Relaxed structures from a DFT study of Cl substituting for Si at the coincidence interface of C54 TiSi2(001) with two sheets of graphene

They can include metastable forms and reference structures, such as a clean host or a free molecule. Learned potentials proposed many of the starting structures, and made any amorphous part.

A periodic cell (ClSi63Ti32), relaxed in r2SCAN+rVV10:
96
Lattice="9.5415 0 0 4.7707 8.214 8.507 4.7707 -8.214 8.507" pbc="T T T"
Si 3.585 -0.738 2.124
Si 8.342 -0.733 2.126
Si 1.194 0.707 2.131
Si 5.956 0.714 2.123
Ti 3.582 2.035 2.122
Ti 8.35 2.033 2.13
Si 9.364 -2.718 4.054
Si 2.387 -1.295 4.241
Si 7.147 1.325 4.248
Si 4.768 2.765 4.25
Ti 11.897 -4.099 4.305
Si 4.753 -2.785 4.267
Si 7.12 -1.318 4.266
Ti 4.767 -0.006 4.256
Ti 9.534 -0.018 4.255
Si 11.927 1.323 4.257
Si 9.536 2.76 4.26
Ti 2.386 4.101 4.25
Ti 7.149 4.096 4.266
Ti 10.732 -6.115 6.38
Si 3.679 -4.925 6.374
Si 8.246 -4.923 6.385
Si 5.962 -3.39 6.381
Cl 10.734 -3.374 6.382
Ti 8.391 -2.095 6.363
Ti 13.072 -2.096 6.396
Si 5.962 -0.716 6.379
Si 10.732 -0.59 6.38
Si 3.587 0.722 6.385
Si 8.337 0.724 6.376
Ti 5.961 2.042 6.379
Ti 10.732 2.065 6.379
Si 3.577 3.376 6.376
Si 8.347 3.377 6.384
Si 5.962 4.821 6.381
Si 10.733 4.81 6.381
Ti 8.347 6.148 6.378
Ti 13.117 6.147 6.38
Si 9.545 -6.893 8.498
Si 14.31 -6.906 8.513
Si 7.137 -5.46 8.526
Si 11.948 -5.458 8.529
Ti 4.778 -4.107 8.519
Ti 9.566 -4.1 8.456
Si 7.17 -2.785 8.492
Si 4.803 -1.317 8.494
Si 9.534 -1.295 8.52
Ti 7.156 -0.007 8.505
Ti 11.93 -0.017 8.506
Si 4.774 1.326 8.511
Si 9.536 1.324 8.502
Si 7.155 2.764 8.511
Si 11.928 2.76 8.501
Ti 4.774 4.096 8.495
Ti 9.538 4.101 8.512
Si 7.156 5.426 8.503
Si 11.907 5.447 8.489
Si 9.538 6.876 8.508
Si 14.308 6.861 8.505
Ti 7.156 8.201 8.511
Ti 11.923 8.201 8.508
Si 12.102 -2.716 8.706
Si 5.969 -4.846 10.641
Si 10.733 -4.838 10.628
Si 8.357 -3.402 10.619
Ti 5.973 -2.071 10.631
Ti 10.724 -2.065 10.648
Si 8.338 -0.737 10.634
Si 13.123 -0.732 10.632
Si 5.967 0.714 10.638
Si 10.729 0.706 10.63
Ti 8.34 2.035 10.637
Ti 13.114 2.034 10.629
Si 10.727 3.368 10.625
Si 15.503 3.376 10.638
Si 8.336 4.81 10.65
Si 13.059 4.764 10.56
Ti 5.968 6.149 10.617
Ti 10.72 6.143 10.635
Si 13.177 -3.45 10.709
Si 9.556 2.753 12.741
Si 14.287 2.756 12.739
Ti 11.916 4.106 12.75
Si 9.538 -2.789 12.762
Si 14.328 -2.767 12.777
Si 11.927 -1.353 12.762
Si 7.156 -1.338 12.759
Ti 9.539 -0.014 12.757
Ti 14.313 -0.014 12.76
Si 11.924 1.307 12.752
Si 16.688 1.322 12.767
Si 10.733 -0.737 14.886
Si 15.503 -0.728 14.887
Si 13.121 0.693 14.884
Si 17.886 0.692 14.891
Ti 10.733 2.023 14.886

A periodic cell (C48ClSi41Ti21), relaxed in r2SCAN+rVV10 with the first 33 atoms held:
111
Lattice="7.103 4.1253 0 -7.1453 4.1253 0 0.7723 -0.3913 22.6461" pbc="T T T"
C 6.3 3.184 16.144
C 0.373 1.12 16.191
C 2.747 1.121 16.25
C -0.817 1.809 16.179
C 1.558 1.809 16.234
C 3.932 1.809 16.219
C -0.826 3.184 16.191
C 1.55 3.184 16.238
C 3.924 3.184 16.204
C -2.015 3.872 16.206
C 0.36 3.873 16.208
C 2.735 3.872 16.236
C 5.109 3.873 16.162
C 7.485 3.872 16.178
C -2.023 5.246 16.186
C 0.351 5.247 16.192
C 5.1 5.247 16.18
C -0.837 5.934 16.155
C 1.536 5.935 16.239
C 3.912 5.934 16.238
C 1.527 7.309 16.238
C -3.199 3.184 16.254
C -4.39 3.873 16.267
C 2.726 5.246 16.253
Ti 2.7 6.632 19.547
Si 2.602 1.173 19.602
Ti 0.351 2.51 19.553
Ti 5.094 2.506 19.554
Si -1.908 3.836 19.601
Si 2.838 3.839 19.601
Si 7.571 3.85 19.591
Si 0.211 5.307 19.597
Si 4.976 5.291 19.595
Ti 0.785 0.826 1.163
Si -1.56 2.205 1.168
Si 3.189 2.204 1.168
Si -4.016 3.569 1.165
Si 0.731 3.572 1.169
Si 5.487 3.57 1.172
Ti -1.61 4.949 1.167
Ti 3.138 4.951 1.17
Si 0.793 6.332 1.167
Si -0.433 1.493 3.278
Ti -2.79 2.874 3.272
Ti 1.963 2.892 3.274
Si -5.144 4.273 3.28
Si -0.388 4.279 3.292
Si 4.362 4.275 3.285
Si -2.831 5.604 3.284
Si 1.912 5.616 3.289
Ti -0.436 6.999 3.282
Si 1.945 1.495 5.371
Ti -0.416 2.874 5.397
Ti 4.373 2.871 5.387
Si -2.724 4.263 5.387
Si 1.988 4.283 5.426
Si 6.718 4.274 5.397
Si -0.443 5.604 5.445
Si 4.279 5.608 5.412
Ti 1.945 7.011 5.405
Si 0.783 2.17 7.513
Si -3.897 2.365 7.542
Si 3.118 3.374 7.467
Ti -3.978 4.942 7.477
Ti 5.47 4.923 7.527
Si 0.665 7.73 7.482
Si -1.591 3.498 7.578
Ti 0.813 4.918 7.609
Si -1.55 6.355 7.57
Si 3.128 4.896 9.276
Si 0.723 3.339 9.623
Ti -1.517 4.933 9.65
Ti 0.864 0.757 9.651
Si 3.306 2.144 9.684
Si -1.472 2.17 9.731
Si -3.894 3.834 9.766
Cl -0.076 6.813 10.401
Ti 5.024 3.961 10.73
C 3.747 3.261 12.825
C 3.735 4.64 12.824
C 4.925 5.328 12.806
C 0.207 1.198 12.939
C -2.186 2.582 12.89
C 0.193 2.571 12.943
C 2.56 2.569 12.902
C 4.945 2.572 12.927
C -1 3.261 12.945
C 1.375 3.261 12.948
C 6.12 4.629 12.9
C 1.391 0.508 13.039
C 2.575 1.201 12.988
C -3.373 3.262 12.984
C -3.379 4.635 12.998
C -1.004 4.634 13.017
C 1.367 4.638 13.029
C -2.196 5.319 12.973
C 2.545 5.329 12.969
C 6.126 3.261 13.066
C 0.18 5.324 13.137
C 2.543 6.697 13.059
C 0.171 6.696 13.213
C 1.355 7.384 13.161
Si 1.551 1.835 21.701
Si -0.856 3.164 21.701
Si 3.892 3.166 21.702
Ti -3.227 4.561 21.653
Ti 1.523 4.564 21.65
Ti 6.273 4.56 21.66
Si -0.844 5.958 21.701
Si 3.907 5.954 21.694
Si 1.493 7.293 21.693

A periodic cell (C48ClSi41Ti21), relaxed in r2SCAN+rVV10 with the first 33 atoms held:
111
Lattice="7.103 4.1253 0 -7.1453 4.1253 0 0.7723 -0.3913 22.6461" pbc="T T T"
C 6.3 3.184 16.144
C 0.373 1.12 16.191
C 2.747 1.121 16.25
C -0.817 1.809 16.179
C 1.558 1.809 16.234
C 3.932 1.809 16.219
C -0.826 3.184 16.191
C 1.55 3.184 16.238
C 3.924 3.184 16.204
C -2.015 3.872 16.206
C 0.36 3.873 16.208
C 2.735 3.872 16.236
C 5.109 3.873 16.162
C 7.485 3.872 16.178
C -2.023 5.246 16.186
C 0.351 5.247 16.192
C 5.1 5.247 16.18
C -0.837 5.934 16.155
C 1.536 5.935 16.239
C 3.912 5.934 16.238
C 1.527 7.309 16.238
C -3.199 3.184 16.254
C -4.39 3.873 16.267
C 2.726 5.246 16.253
Ti 2.7 6.632 19.547
Si 2.602 1.173 19.602
Ti 0.351 2.51 19.553
Ti 5.094 2.506 19.554
Si -1.908 3.836 19.601
Si 2.838 3.839 19.601
Si 7.571 3.85 19.591
Si 0.211 5.307 19.597
Si 4.976 5.291 19.595
Ti 0.769 0.827 1.171
Si -1.574 2.21 1.178
Si 3.171 2.211 1.177
Si -4.028 3.572 1.172
Si 0.713 3.576 1.172
Si 5.471 3.57 1.185
Ti -1.629 4.956 1.178
Ti 3.124 4.955 1.18
Si 0.778 6.338 1.178
Si -0.447 1.488 3.284
Ti -2.802 2.885 3.285
Ti 1.94 2.907 3.286
Si -5.153 4.275 3.277
Si -0.404 4.296 3.293
Si 4.346 4.281 3.302
Si -2.852 5.629 3.296
Si 1.893 5.621 3.3
Ti -0.448 7.005 3.311
Si 1.921 1.509 5.363
Ti -0.451 2.888 5.37
Ti 4.311 2.896 5.421
Si -2.752 4.284 5.387
Si 6.686 4.272 5.435
Si 4.247 5.601 5.427
Ti 1.931 7.02 5.415
Si 1.942 4.311 5.468
Si -0.435 5.609 5.492
Si 0.754 2.173 7.397
Si -3.902 2.387 7.542
Si 3.026 3.414 7.543
Si -1.65 3.495 7.524
Si -6.293 3.698 7.509
Ti -3.989 4.965 7.485
Si -1.688 6.274 7.52
Ti 5.471 4.907 7.588
Ti 0.733 4.908 7.766
Si 3.107 4.957 9.328
Si -0.304 7.013 9.38
Ti 0.788 1.127 9.639
Ti -1.681 4.866 9.61
Si -1.96 2.174 9.717
Si 3.279 2.074 9.794
Si -4.16 3.813 9.757
Cl 0.435 3.705 10.121
Ti 5.012 3.932 10.764
C 6.275 4.529 12.76
C -2.05 6.584 12.817
C -0.859 7.273 12.787
C 0.364 1.096 12.859
C 3.899 3.15 12.897
C -5.599 4.528 12.949
C 3.892 4.529 12.919
C -2.041 5.206 12.923
C 5.079 5.219 12.851
C 0.333 6.584 12.902
C -2.03 2.471 12.963
C 0.349 2.462 13.001
C 2.716 2.461 13.027
C -3.217 3.153 13.034
C -0.845 3.152 13.007
C -3.225 4.526 13.016
C -0.852 4.525 12.988
C -4.417 5.216 13.029
C 0.336 5.216 13.004
C 2.701 5.218 13.033
C 2.697 6.589 13.038
C 1.51 7.275 12.969
C 1.531 3.149 13.078
C 1.522 4.528 13.076
Si 1.551 1.839 21.706
Si -0.86 3.167 21.706
Si 3.888 3.171 21.707
Ti -3.228 4.565 21.658
Ti 1.521 4.567 21.655
Ti 6.272 4.564 21.669
Si -0.844 5.961 21.707
Si 3.907 5.957 21.699
Si 1.489 7.295 21.698

A periodic cell (C48ClSi41Ti21), relaxed in r2SCAN+rVV10 with the first 33 atoms held:
111
Lattice="7.103 4.1253 0 -7.1453 4.1253 0 0.7723 -0.3913 22.6461" pbc="T T T"
C 6.3 3.184 16.144
C 0.373 1.12 16.191
C 2.747 1.121 16.25
C -0.817 1.809 16.179
C 1.558 1.809 16.234
C 3.932 1.809 16.219
C -0.826 3.184 16.191
C 1.55 3.184 16.238
C 3.924 3.184 16.204
C -2.015 3.872 16.206
C 0.36 3.873 16.208
C 2.735 3.872 16.236
C 5.109 3.873 16.162
C 7.485 3.872 16.178
C -2.023 5.246 16.186
C 0.351 5.247 16.192
C 5.1 5.247 16.18
C -0.837 5.934 16.155
C 1.536 5.935 16.239
C 3.912 5.934 16.238
C 1.527 7.309 16.238
C -3.199 3.184 16.254
C -4.39 3.873 16.267
C 2.726 5.246 16.253
Ti 2.7 6.632 19.547
Si 2.602 1.173 19.602
Ti 0.351 2.51 19.553
Ti 5.094 2.506 19.554
Si -1.908 3.836 19.601
Si 2.838 3.839 19.601
Si 7.571 3.85 19.591
Si 0.211 5.307 19.597
Si 4.976 5.291 19.595
Ti 0.761 0.831 1.161
Si -1.579 2.208 1.167
Si 3.163 2.216 1.176
Si -4.041 3.577 1.165
Si 0.714 3.576 1.173
Si 5.452 3.577 1.176
Ti -1.64 4.956 1.168
Ti 3.115 4.96 1.166
Si 0.76 6.341 1.163
Si -0.458 1.491 3.279
Ti -2.81 2.886 3.264
Ti 1.938 2.915 3.299
Si -5.169 4.283 3.286
Si -0.421 4.286 3.287
Si 4.332 4.314 3.298
Si -2.858 5.609 3.289
Si 1.885 5.647 3.274
Ti -0.464 7.005 3.284
Si 1.874 1.5 5.383
Ti -0.471 2.878 5.382
Ti 4.262 2.89 5.362
Si -2.832 4.221 5.419
Si 6.682 4.255 5.408
Si 1.918 4.385 5.444
Si -0.485 5.604 5.419
Si 4.231 5.642 5.438
Ti 1.919 7.024 5.408
Si 2.931 3.47 7.439
Si -1.789 6.169 7.392
Si 0.697 2.208 7.499
Si -1.823 3.351 7.503
Ti 5.49 4.797 7.539
Ti -4.062 5.007 7.536
Si 0.827 7.756 7.514
Ti 0.606 4.958 7.643
Si -0.548 6.951 9.193
Si 3.653 4.641 9.289
Si 0.396 3.356 9.588
Ti -1.862 4.787 9.571
Ti 0.675 0.92 9.715
Si -1.673 2.126 9.791
Si 3.141 2.322 9.758
Si -4.194 4.118 9.979
Cl 2.056 5.804 10.012
Ti 5.247 3.825 10.937
C -0.617 7.162 12.844
C 0.607 0.982 12.945
C -0.613 4.411 12.892
C 6.518 4.418 12.875
C -1.805 5.092 12.902
C 0.578 5.103 12.923
C -1.811 6.473 12.861
C 0.576 6.473 12.918
C -1.79 2.361 13.025
C 0.589 2.354 12.975
C -0.604 3.041 12.963
C 1.772 3.04 13.035
C 4.141 3.039 12.959
C 1.762 4.417 13.024
C 4.134 4.418 13.014
C 5.324 5.108 12.972
C 2.954 2.348 13.054
C -2.975 3.042 13.119
C -5.359 4.417 13.067
C -2.984 4.414 13.072
C -4.176 5.105 13.115
C 2.941 5.108 13.081
C 2.937 6.478 13.131
C 1.75 7.163 13.065
Si 1.547 1.84 21.702
Si -0.86 3.169 21.701
Si 3.888 3.17 21.703
Ti -3.23 4.568 21.654
Ti 1.519 4.567 21.652
Ti 6.27 4.565 21.661
Si -0.848 5.965 21.703
Si 3.903 5.96 21.694
Si 1.491 7.299 21.691

A periodic cell (C48ClSi41Ti21), relaxed in r2SCAN+rVV10 with the first 33 atoms held:
111
Lattice="7.103 4.1253 0 -7.1453 4.1253 0 0.7723 -0.3913 22.6461" pbc="T T T"
C 6.3 3.184 16.144
C 0.373 1.12 16.191
C 2.747 1.121 16.25
C -0.817 1.809 16.179
C 1.558 1.809 16.234
C 3.932 1.809 16.219
C -0.826 3.184 16.191
C 1.55 3.184 16.238
C 3.924 3.184 16.204
C -2.015 3.872 16.206
C 0.36 3.873 16.208
C 2.735 3.872 16.236
C 5.109 3.873 16.162
C 7.485 3.872 16.178
C -2.023 5.246 16.186
C 0.351 5.247 16.192
C 5.1 5.247 16.18
C -0.837 5.934 16.155
C 1.536 5.935 16.239
C 3.912 5.934 16.238
C 1.527 7.309 16.238
C -3.199 3.184 16.254
C -4.39 3.873 16.267
C 2.726 5.246 16.253
Ti 2.7 6.632 19.547
Si 2.602 1.173 19.602
Ti 0.351 2.51 19.553
Ti 5.094 2.506 19.554
Si -1.908 3.836 19.601
Si 2.838 3.839 19.601
Si 7.571 3.85 19.591
Si 0.211 5.307 19.597
Si 4.976 5.291 19.595
Ti 0.771 0.833 1.168
Si -1.562 2.206 1.186
Si 3.182 2.206 1.174
Si -4 3.564 1.157
Si 0.719 3.574 1.177
Si 5.475 3.567 1.191
Ti -1.615 4.949 1.189
Ti 3.131 4.954 1.181
Si 0.781 6.339 1.175
Si -5.16 4.212 3.218
Si -0.437 1.505 3.316
Ti -2.791 2.876 3.295
Ti 1.96 2.911 3.275
Si -0.385 4.276 3.326
Si 4.365 4.296 3.305
Si -2.839 5.621 3.299
Si 1.894 5.615 3.293
Ti -0.442 7.006 3.316
Si 2.065 1.405 5.208
Ti 4.327 2.89 5.416
Si -2.719 4.276 5.406
Si 2.023 4.339 5.435
Si 6.702 4.267 5.429
Ti 1.939 7.023 5.4
Ti -0.409 2.887 5.499
Si -0.448 5.621 5.483
Si 4.272 5.614 5.46
Cl 0.837 2.327 7.507
Si 3.239 3.541 7.548
Ti -4.026 5.028 7.491
Si 0.788 7.679 7.506
Si -3.942 2.394 7.561
Si -1.767 3.57 7.632
Ti 5.538 4.991 7.603
Si -1.659 6.304 7.553
Ti 0.763 4.936 7.657
Si 3.007 5.001 9.384
Ti 0.726 1.054 9.532
Si -0.259 6.935 9.453
Si 3.14 2.218 9.746
Ti -1.772 4.961 9.748
Si -1.586 2.293 9.813
Si -4.194 3.881 9.763
Si 0.431 3.626 9.923
Ti 4.992 3.98 10.729
C 5.061 2.489 12.72
C 3.863 3.18 12.818
C 6.252 3.178 12.777
C 6.242 4.556 12.797
C -2.077 5.232 12.811
C 5.044 5.248 12.846
C 0.327 1.122 12.93
C -0.886 4.552 12.919
C 3.856 4.557 12.882
C 0.297 6.615 12.918
C 1.51 0.431 13.002
C 2.695 1.121 13.002
C -2.065 2.499 12.968
C 0.312 2.491 13.022
C 2.681 2.49 12.969
C -3.252 3.182 13.027
C -0.881 3.18 13.004
C 1.497 3.179 13.043
C -3.26 4.553 12.953
C 1.487 4.558 13.048
C 0.3 5.246 12.976
C 2.667 5.247 13.024
C 1.474 7.304 13.016
C 2.663 6.618 13.059
Si 1.556 1.839 21.702
Si -0.859 3.167 21.709
Si 3.889 3.169 21.707
Ti -3.226 4.564 21.658
Ti 1.522 4.566 21.658
Ti 6.273 4.562 21.672
Si 3.906 5.949 21.695
Si -0.84 5.96 21.711
Si 1.489 7.295 21.698

A periodic cell (C48ClSi41Ti21), relaxed in r2SCAN+rVV10 with the first 33 atoms held:
111
Lattice="7.103 4.1253 0 -7.1453 4.1253 0 0.7723 -0.3913 22.6461" pbc="T T T"
C 6.3 3.184 16.144
C 0.373 1.12 16.191
C 2.747 1.121 16.25
C -0.817 1.809 16.179
C 1.558 1.809 16.234
C 3.932 1.809 16.219
C -0.826 3.184 16.191
C 1.55 3.184 16.238
C 3.924 3.184 16.204
C -2.015 3.872 16.206
C 0.36 3.873 16.208
C 2.735 3.872 16.236
C 5.109 3.873 16.162
C 7.485 3.872 16.178
C -2.023 5.246 16.186
C 0.351 5.247 16.192
C 5.1 5.247 16.18
C -0.837 5.934 16.155
C 1.536 5.935 16.239
C 3.912 5.934 16.238
C 1.527 7.309 16.238
C -3.199 3.184 16.254
C -4.39 3.873 16.267
C 2.726 5.246 16.253
Ti 2.7 6.632 19.547
Si 2.602 1.173 19.602
Ti 0.351 2.51 19.553
Ti 5.094 2.506 19.554
Si -1.908 3.836 19.601
Si 2.838 3.839 19.601
Si 7.571 3.85 19.591
Si 0.211 5.307 19.597
Si 4.976 5.291 19.595
Ti 0.765 0.827 1.182
Si -1.581 2.208 1.184
Si 3.172 2.211 1.181
Si -4.038 3.57 1.175
Si 0.715 3.571 1.187
Si 5.471 3.567 1.183
Ti -1.629 4.952 1.181
Ti 3.118 4.953 1.175
Si 0.77 6.34 1.181
Si -0.455 1.501 3.302
Ti -2.81 2.889 3.295
Ti 1.942 2.887 3.304
Si -5.154 4.286 3.302
Si -0.413 4.28 3.307
Si 4.338 4.271 3.278
Si -2.863 5.605 3.296
Si 1.895 5.625 3.286
Ti -0.455 7.01 3.313
Si 1.912 1.493 5.443
Ti -0.463 2.89 5.424
Ti 4.323 2.884 5.39
Si -2.782 4.282 5.447
Si 1.916 4.313 5.417
Si 6.68 4.288 5.434
Si 4.29 5.588 5.4
Ti 1.902 7.009 5.408
Si -0.479 5.609 5.464
Si -3.868 2.276 7.402
Si 3.051 3.473 7.42
Si 0.729 2.282 7.53
Si -1.709 6.234 7.504
Si 0.741 7.812 7.495
Si -1.667 3.487 7.624
Ti 5.488 4.907 7.614
Ti -4.011 4.948 7.666
Ti 0.758 5.019 7.661
Si 3.18 5.016 9.281
Si -0.413 6.967 9.348
Ti 0.814 0.963 9.63
Si 0.644 3.486 9.647
Si 3.178 2.618 9.678
Ti -1.807 4.894 9.714
Si -1.432 2.276 9.842
Cl -4.185 3.964 10.074
Ti 5.08 4.094 10.794
C 5.155 2.538 12.699
C -1.986 5.277 12.748
C -0.765 0.478 12.841
C 3.962 3.229 12.833
C 6.349 3.227 12.755
C -0.79 4.596 12.795
C 0.4 5.291 12.839
C 0.397 6.662 12.844
C -1.959 1.17 12.919
C 0.425 1.169 12.946
C -0.782 3.23 12.942
C 3.955 4.604 12.929
C 1.607 0.478 13.026
C 2.793 1.168 13.023
C -1.966 2.548 12.996
C 0.409 2.541 12.982
C 2.777 2.537 12.96
C 1.594 3.228 12.989
C -3.16 4.602 12.968
C 1.583 4.606 12.957
C 2.763 5.297 13.012
C 1.57 7.349 13.012
C -4.343 2.541 13.078
C -3.153 3.232 13.066
Si 1.551 1.835 21.71
Si -0.862 3.165 21.708
Si 3.885 3.166 21.707
Ti -3.23 4.562 21.658
Ti 1.52 4.564 21.663
Ti 6.269 4.562 21.67
Si -0.847 5.957 21.708
Si 3.905 5.956 21.701
Si 1.488 7.297 21.699

A slab (C48ClSi41Ti21), relaxed in r2SCAN+rVV10 with the first 33 atoms held:
111
Lattice="7.103 4.1253 0 -7.1453 4.1253 0 0 0 32.85" pbc="T T F"
C 0.373 1.12 9.804
C -0.817 1.809 9.791
C 1.558 1.809 9.846
C -0.826 3.184 9.804
C 1.55 3.184 9.85
C 3.924 3.184 9.816
C -2.015 3.872 9.819
C 0.36 3.873 9.82
C 2.735 3.872 9.849
C 5.109 3.873 9.774
C -2.023 5.246 9.799
C 0.351 5.247 9.805
C 5.1 5.247 9.793
C -3.213 5.934 9.832
C -0.837 5.934 9.768
C -0.845 7.309 9.757
C 0.34 7.997 9.791
C -3.199 3.184 9.867
C -4.39 3.873 9.879
C -4.398 5.246 9.863
C 2.726 5.246 9.866
C 1.536 5.935 9.852
C 3.912 5.934 9.851
C 1.527 7.309 9.851
Ti 0.351 2.51 13.166
Si -1.908 3.836 13.214
Si 2.838 3.839 13.213
Si -4.543 5.298 13.215
Si 0.211 5.307 13.21
Si 4.976 5.291 13.208
Ti -2.051 6.631 13.166
Ti 2.7 6.632 13.16
Si 0.426 7.975 13.204
C 0.327 1.164 6.489
C -2.056 2.538 6.487
C 0.319 2.538 6.494
C 2.694 2.538 6.503
C -3.245 3.227 6.501
C -0.871 3.226 6.486
C 1.504 3.226 6.505
C 3.879 3.226 6.489
C -5.628 4.601 6.502
C -3.254 4.601 6.497
C -0.879 4.601 6.482
C 1.496 4.601 6.505
C 3.87 4.601 6.492
C 6.245 4.601 6.475
C -4.443 5.289 6.505
C -2.069 5.289 6.481
C 0.306 5.289 6.49
C 2.681 5.289 6.507
C 5.056 5.289 6.481
C -2.077 6.663 6.476
C 0.298 6.663 6.486
C 2.672 6.663 6.509
C -0.892 7.352 6.472
C 1.483 7.352 6.503
Si 1.554 1.844 15.322
Si -0.859 3.172 15.323
Si 3.892 3.174 15.323
Ti -3.225 4.57 15.274
Ti 1.524 4.572 15.278
Ti 6.274 4.569 15.285
Si -0.841 5.967 15.324
Si 3.91 5.965 15.316
Si 1.491 7.3 15.315
Si -0.799 1.823 17.449
Si -3.259 3.187 17.438
Ti -5.602 4.573 17.441
Ti -0.85 4.567 17.446
Ti 3.9 4.569 17.443
Si -3.196 5.95 17.446
Si 1.554 5.955 17.448
Si 1.495 3.192 17.454
Si -0.898 7.312 17.453
Si 0.324 1.117 19.573
Ti -2.032 2.511 19.553
Ti 2.731 2.513 19.567
Si -4.377 3.912 19.555
Si 0.37 3.895 19.584
Si 5.127 3.902 19.567
Si -2.071 5.238 19.57
Si 2.676 5.234 19.56
Ti 0.328 6.628 19.574
Ti 0.345 2.499 21.716
Si -1.995 3.905 21.693
Si 2.75 3.913 21.733
Si -4.44 5.226 21.685
Si 0.3 5.234 21.73
Si 5.017 5.239 21.683
Ti -2.027 6.628 21.692
Ti 2.676 6.636 21.655
Si 0.362 8.015 21.706
Si -3.179 2.015 23.746
Si 1.621 1.83 23.839
Ti -3.185 4.621 23.846
Ti 6.258 4.6 23.787
Si 1.496 7.305 23.833
Si 3.893 3.096 23.855
Si -0.856 3.16 23.872
Ti 1.529 4.557 23.881
Si -0.775 6.002 23.923
Si 3.521 4.729 25.638
Si 1.274 2.985 25.927
Si -0.903 1.819 26.008
Si -3.322 3.209 26.024
Ti 5.538 3.22 26.015
Ti -5.703 4.475 25.981
Ti -0.91 4.497 26.014
Si -3.41 5.587 26.313
Cl 0.274 6.53 27.246

A slab (C48ClSi41Ti21), relaxed in r2SCAN+rVV10 with the first 33 atoms held:
111
Lattice="7.103 4.1253 0 -7.1453 4.1253 0 0 0 32.85" pbc="T T F"
C 0.373 1.12 9.804
C -0.817 1.809 9.791
C 1.558 1.809 9.846
C -0.826 3.184 9.804
C 1.55 3.184 9.85
C 3.924 3.184 9.816
C -2.015 3.872 9.819
C 0.36 3.873 9.82
C 2.735 3.872 9.849
C 5.109 3.873 9.774
C -2.023 5.246 9.799
C 0.351 5.247 9.805
C 5.1 5.247 9.793
C -3.213 5.934 9.832
C -0.837 5.934 9.768
C -0.845 7.309 9.757
C 0.34 7.997 9.791
C -3.199 3.184 9.867
C -4.39 3.873 9.879
C -4.398 5.246 9.863
C 2.726 5.246 9.866
C 1.536 5.935 9.852
C 3.912 5.934 9.851
C 1.527 7.309 9.851
Ti 0.351 2.51 13.166
Si -1.908 3.836 13.214
Si 2.838 3.839 13.213
Si -4.543 5.298 13.215
Si 0.211 5.307 13.21
Si 4.976 5.291 13.208
Ti -2.051 6.631 13.166
Ti 2.7 6.632 13.16
Si 0.426 7.975 13.204
C -0.836 0.515 6.475
C -2.026 1.203 6.488
C 0.349 1.203 6.485
C -4.409 2.577 6.51
C -2.034 2.577 6.496
C 0.341 2.577 6.49
C 2.716 2.577 6.506
C -5.598 3.266 6.497
C -3.224 3.266 6.51
C -0.849 3.266 6.488
C 1.526 3.266 6.501
C 3.901 3.266 6.498
C -5.607 4.64 6.498
C -3.232 4.64 6.508
C -0.857 4.64 6.484
C 1.517 4.64 6.499
C 3.892 4.64 6.499
C -4.422 5.329 6.509
C -2.047 5.329 6.491
C 0.328 5.329 6.484
C 2.703 5.328 6.507
C -2.055 6.703 6.484
C 0.32 6.703 6.479
C -0.87 7.391 6.472
Si 1.555 1.843 15.324
Si -0.86 3.172 15.324
Si 3.89 3.171 15.322
Ti -3.226 4.569 15.274
Ti 1.523 4.569 15.278
Ti 6.274 4.569 15.287
Si -0.844 5.964 15.322
Si 3.908 5.965 15.313
Si 1.493 7.301 15.313
Si -0.802 1.825 17.449
Si -3.258 3.184 17.439
Ti -5.603 4.57 17.44
Ti -0.849 4.567 17.448
Ti 3.899 4.569 17.435
Si -3.197 5.95 17.449
Si 1.555 5.953 17.444
Si -0.898 7.31 17.449
Si 1.493 3.189 17.456
Si 0.329 1.127 19.569
Ti -2.031 2.512 19.557
Ti 2.727 2.511 19.576
Si -4.375 3.91 19.555
Si 0.371 3.901 19.589
Si 5.12 3.899 19.557
Si -2.074 5.233 19.572
Si 2.671 5.223 19.553
Ti 0.327 6.627 19.568
Ti 2.685 6.622 21.644
Ti 0.36 2.504 21.718
Si -2.001 3.904 21.714
Si 2.761 3.914 21.734
Si -4.437 5.226 21.702
Si 0.278 5.246 21.729
Si 5.057 5.223 21.669
Ti -2.043 6.639 21.683
Si 0.345 8.021 21.68
Si -3.175 1.948 23.728
Si -5.516 3.283 23.736
Ti 6.298 4.56 23.809
Si 1.647 1.906 23.88
Si -0.865 3.104 23.852
Si 3.927 3.086 23.902
Ti -3.214 4.584 23.887
Ti 1.47 4.585 23.868
Si -0.985 5.976 23.933
Si 0.724 6.365 25.648
Si 3.468 4.709 25.658
Si -3.398 3.074 25.957
Si 1.279 3.054 25.998
Ti -1.009 4.407 26.017
Ti -5.599 4.602 25.957
Si -0.906 1.752 26.053
Ti 5.541 3.261 26.162
Cl -1.853 5.741 27.882
